Relaxed point defects in LaSb2AsLi6 (R3m)

Each is one defect in a periodic cell, named by the atoms that it adds and removes. Nearby atoms may have rearranged, and its site needn't be the most stable one. Unless it was free, the lattice is the bulk crystal's, which may come from another functional.

La in place of one Sb atom (As7La8Li42Sb13, charge +5, atomic moments summing to 0.2 μB), loosely relaxed in r2SCAN+rVV10:
70
Lattice="9.0446 7.8329 0 -2.2612 11.7493 0 0 5.2219 10.9949" pbc="T T T"
La 2.246 3.916 0.137
La 4.517 7.834 0.138
La 0.175 7.924 0.065
La 6.8 11.538 0.086
La 2.274 11.749 0.113
La 4.358 15.783 0.082
La 6.788 19.55 0.124
Li 6.784 14.351 1.002
Sb 4.442 5.235 2.126
Sb 6.796 9.047 2.125
Sb 2.291 9.18 2.126
Sb -0.006 13.037 2.08
Sb 4.61 13.073 2.105
Sb -0.121 5.284 2.176
Sb 6.766 16.84 2.151
Li 0.049 2.649 2.828
Li -0.081 10.437 2.835
Li 2.285 14.29 2.815
Li 2.244 6.522 2.938
Li 4.535 10.445 2.918
Li 4.52 18.257 2.944
Li 4.52 7.843 3.744
Li 2.005 11.625 3.708
Li 0.211 15.503 3.766
Li 6.831 19.842 3.765
Li 0.417 8.1 3.872
Li 6.861 11.207 3.876
Li 4.022 15.904 3.897
La 6.723 14.355 4.04
Li 4.123 12.771 4.794
Li 6.748 17.413 4.84
Li 0.372 5.005 4.859
Li 0.023 13.035 4.903
Li 6.809 8.927 4.954
Li 2.412 9.23 4.959
Li 2.091 17.067 4.956
Sb -0.019 10.399 5.806
Sb 4.673 10.452 5.833
Sb 2.316 14.377 5.769
Sb 6.781 22.18 5.807
Sb 2.174 6.599 5.854
Sb 4.473 18.142 5.874
Li 2.25 11.701 6.717
Li 0.064 15.645 6.723
Li -0.056 7.834 6.834
Li 4.501 7.838 6.774
Li 6.857 11.747 6.815
Li 4.518 15.614 6.821
Li 6.761 19.609 6.775
Li 0.212 5.123 7.714
Li 2.191 9.098 7.717
Li 4.408 12.912 7.719
Li 0.004 13.022 7.691
Li 2.292 16.982 7.678
Li 6.713 17.145 7.728
Li 4.492 20.906 7.681
Li 2.287 14.377 8.634
Li 2.289 6.535 8.717
Li -0.007 10.441 8.719
Li 4.494 10.418 8.664
Li 6.803 14.329 8.674
Li 6.789 22.148 8.709
Li 4.517 18.3 8.761
As 0.024 7.806 9.4
As 2.282 11.754 9.353
As 6.778 11.777 9.366
As 4.558 15.646 9.377
As 0.035 15.683 9.368
As 2.25 19.601 9.404
As 6.81 19.58 9.44

La in place of one Sb atom (As7La8Li42Sb13, charge -1, atomic moments summing to 0.3 μB), loosely relaxed in r2SCAN+rVV10:
70
Lattice="9.0446 7.8329 0 -2.2612 11.7493 0 0 5.2219 10.9949" pbc="T T T"
La 2.237 3.892 0.102
La 0.003 7.813 0.122
La 2.277 11.695 0.116
La 4.544 15.65 0.115
La 4.765 8.05 0.187
La 8.801 8.052 0.162
La 6.797 9.695 1.633
Sb 6.752 16.969 2.04
Sb -0.123 5.047 2.063
Sb 4.534 5.169 2.071
Sb 2.228 9.105 2.108
Sb 4.632 12.812 2.074
Sb 0.005 13.029 2.078
Li 2.213 6.446 2.827
Li -0.039 10.424 2.814
Li 2.34 14.276 2.84
Li 6.772 14.348 2.837
Li 4.5 18.3 2.815
Li 0.287 2.635 3.188
Li 4.266 10.389 3.217
Li 4.452 7.694 3.835
Li -0.011 7.836 3.772
Li 2.083 11.76 3.847
Li 0.224 15.68 3.832
Li 4.55 15.701 3.761
Li 6.815 19.486 3.846
Li 6.8 11.926 4.075
Li 6.781 16.935 4.779
Li 0.062 5.214 4.862
Li 2.252 9.133 4.902
Li 6.74 9.147 4.937
Li 4.475 13.031 4.884
Li -0.047 13.07 4.891
Li 2.312 16.936 4.873
Sb 2.312 6.51 5.732
Sb -0.023 10.446 5.721
Sb 6.798 14.354 5.742
Sb 4.541 18.283 5.691
Sb 2.233 14.336 5.755
Sb 4.514 10.441 5.902
Sb 6.756 22.213 5.859
Li 0.066 7.83 6.616
Li 4.51 15.637 6.621
Li 4.57 7.804 6.734
Li 0.001 15.689 6.726
Li 6.769 19.584 6.699
Li 2.214 11.75 6.762
Li 6.774 11.798 6.801
Li 6.818 16.899 7.401
Li 0.02 5.28 7.687
Li 2.311 9.086 7.669
Li 4.452 13.033 7.726
Li -0.101 13.155 7.67
Li 2.269 16.871 7.665
Li 4.534 21.004 7.708
Li 0.045 10.476 8.571
Li 6.769 14.36 8.641
Li 4.512 18.303 8.55
Li 2.288 6.496 8.669
Li 2.251 14.324 8.683
Li 4.519 10.472 8.766
Li 6.789 22.299 8.752
As 0.095 7.876 9.18
As 4.462 15.721 9.182
As 6.808 19.695 9.279
As 6.794 11.736 9.36
As 2.306 11.766 9.408
As 0.03 15.677 9.363
As 2.287 19.579 9.363
La 6.797 17.032 10.712

La in place of one Li atom (As7La8Li41Sb14, charge +2), loosely relaxed in r2SCAN+rVV10:
70
Lattice="9.0446 7.8329 0 -2.2612 11.7493 0 0 5.2219 10.9949" pbc="T T T"
La 2.236 3.909 0.123
La 0.012 7.831 0.132
La 4.51 7.825 0.113
La 2.241 11.735 0.144
La 6.803 11.727 0.106
La -2.23 11.772 0.098
La 4.509 15.661 0.285
Sb 6.768 9.122 2.034
Sb -0.028 5.213 2.074
Sb 4.493 5.219 2.097
Sb 2.255 9.109 2.086
Sb 4.521 13.035 2.106
Sb -0.002 13.058 2.079
Sb 6.785 16.985 2.087
Li -0.005 2.612 2.846
Li 2.227 6.51 2.897
Li 0.023 10.448 2.886
Li 4.515 10.428 2.869
Li 2.258 14.36 2.926
Li 6.778 14.384 2.897
Li 4.519 18.272 2.874
Li 4.485 7.788 3.738
Li 6.78 11.775 3.731
Li 6.83 19.589 3.731
Li 2.228 3.906 3.808
Li -0.002 7.847 3.813
Li 2.275 11.736 3.841
Li 4.522 15.679 3.894
Li 6.77 9.127 4.664
Li -0.032 5.242 4.83
Li 2.257 9.103 4.841
Li 6.806 16.992 4.842
Li 0.033 13.049 4.854
Li 4.516 13.073 4.865
Li 2.22 16.941 4.866
Sb 6.789 22.194 5.737
Sb 2.215 6.492 5.766
Sb 0.051 10.425 5.751
Sb 4.508 10.449 5.759
Sb 2.268 14.351 5.796
Sb 6.775 14.424 5.751
Sb 4.511 18.262 5.757
Li 4.36 7.737 6.627
Li 6.777 11.952 6.605
Li 6.959 19.494 6.603
Li -0.002 7.834 6.696
Li 2.265 11.758 6.712
Li 0.019 15.658 6.708
Li 4.515 15.66 6.73
Li 0.019 5.255 7.58
Li 2.189 9.126 7.586
Li 0.072 13.043 7.611
Li 4.482 13.095 7.606
Li 2.229 16.923 7.617
Li 6.81 16.939 7.582
La 4.536 20.9 7.681
Li 2.261 6.529 8.647
Li 0.012 10.441 8.64
Li 6.8 14.373 8.635
Li 4.333 10.537 8.733
Li 2.272 14.367 8.662
Li 4.528 18.071 8.738
Li 6.991 22.306 8.734
As 0.025 7.855 9.341
As 6.813 11.77 9.328
As 2.288 19.591 9.347
As 6.812 19.591 9.329
As 2.24 11.785 9.357
As 4.548 15.635 9.367
As 0.063 15.704 9.358

La in place of one Li atom (As7La8Li41Sb14, charge +1, atomic moments summing to 0.4 μB), relaxed in r2SCAN+rVV10:
70
Lattice="9.0446 7.8329 0 -2.2612 11.7493 0 0 5.2219 10.9949" pbc="T T T"
La 2.237 3.911 0.13
La 0.013 7.828 0.121
La 4.521 7.835 0.106
La 2.268 11.743 0.125
La 6.79 11.732 0.1
La -2.246 11.764 0.104
La 4.52 15.658 0.238
Sb 6.775 9.126 2.046
Sb -0.025 5.211 2.081
Sb 4.485 5.223 2.089
Sb 2.26 9.111 2.083
Sb 4.519 13.025 2.112
Sb -0.01 13.059 2.087
Sb 6.8 16.991 2.092
Li -0.009 2.612 2.859
Li 2.23 6.511 2.889
Li 0.029 10.448 2.885
Li 4.517 10.424 2.869
Li 2.258 14.361 2.911
Li 6.774 14.382 2.892
Li 4.519 18.269 2.868
Li 4.495 7.794 3.735
Li 6.772 11.775 3.726
Li 6.825 19.584 3.72
Li 2.233 3.903 3.808
Li -0.007 7.842 3.809
Li 2.29 11.743 3.834
Li 4.521 15.675 3.828
Li 6.776 9.127 4.708
Li -0.028 5.233 4.838
Li 2.259 9.106 4.842
Li 6.798 16.99 4.845
Li 0.029 13.044 4.86
Li 4.52 13.079 4.864
Li 2.228 16.943 4.86
Sb 6.795 22.194 5.748
Sb 2.219 6.496 5.767
Sb 0.047 10.421 5.758
Sb 4.503 10.455 5.764
Sb 2.264 14.352 5.791
Sb 6.781 14.419 5.753
Sb 4.512 18.26 5.762
Li 4.371 7.738 6.633
Li 6.785 11.941 6.61
Li 6.943 19.5 6.606
Li 0.001 7.835 6.701
Li 2.263 11.761 6.714
Li 0.011 15.658 6.708
Li 4.517 15.661 6.72
Li 0 5.258 7.591
Li 2.196 9.129 7.595
Li 0.056 13.035 7.626
Li 4.495 13.086 7.614
Li 2.216 16.914 7.619
Li 6.823 16.952 7.599
La 4.52 20.905 7.717
Li 6.799 14.39 8.645
Li 2.253 6.52 8.655
Li 0.02 10.443 8.655
Li 4.335 10.534 8.736
Li 2.273 14.362 8.666
Li 4.519 18.067 8.71
Li 6.984 22.3 8.721
As 0.017 7.864 9.341
As 6.82 11.795 9.313
As 2.26 19.579 9.348
As 6.831 19.58 9.333
As 2.248 11.785 9.355
As 4.539 15.642 9.364
As 0.054 15.691 9.356
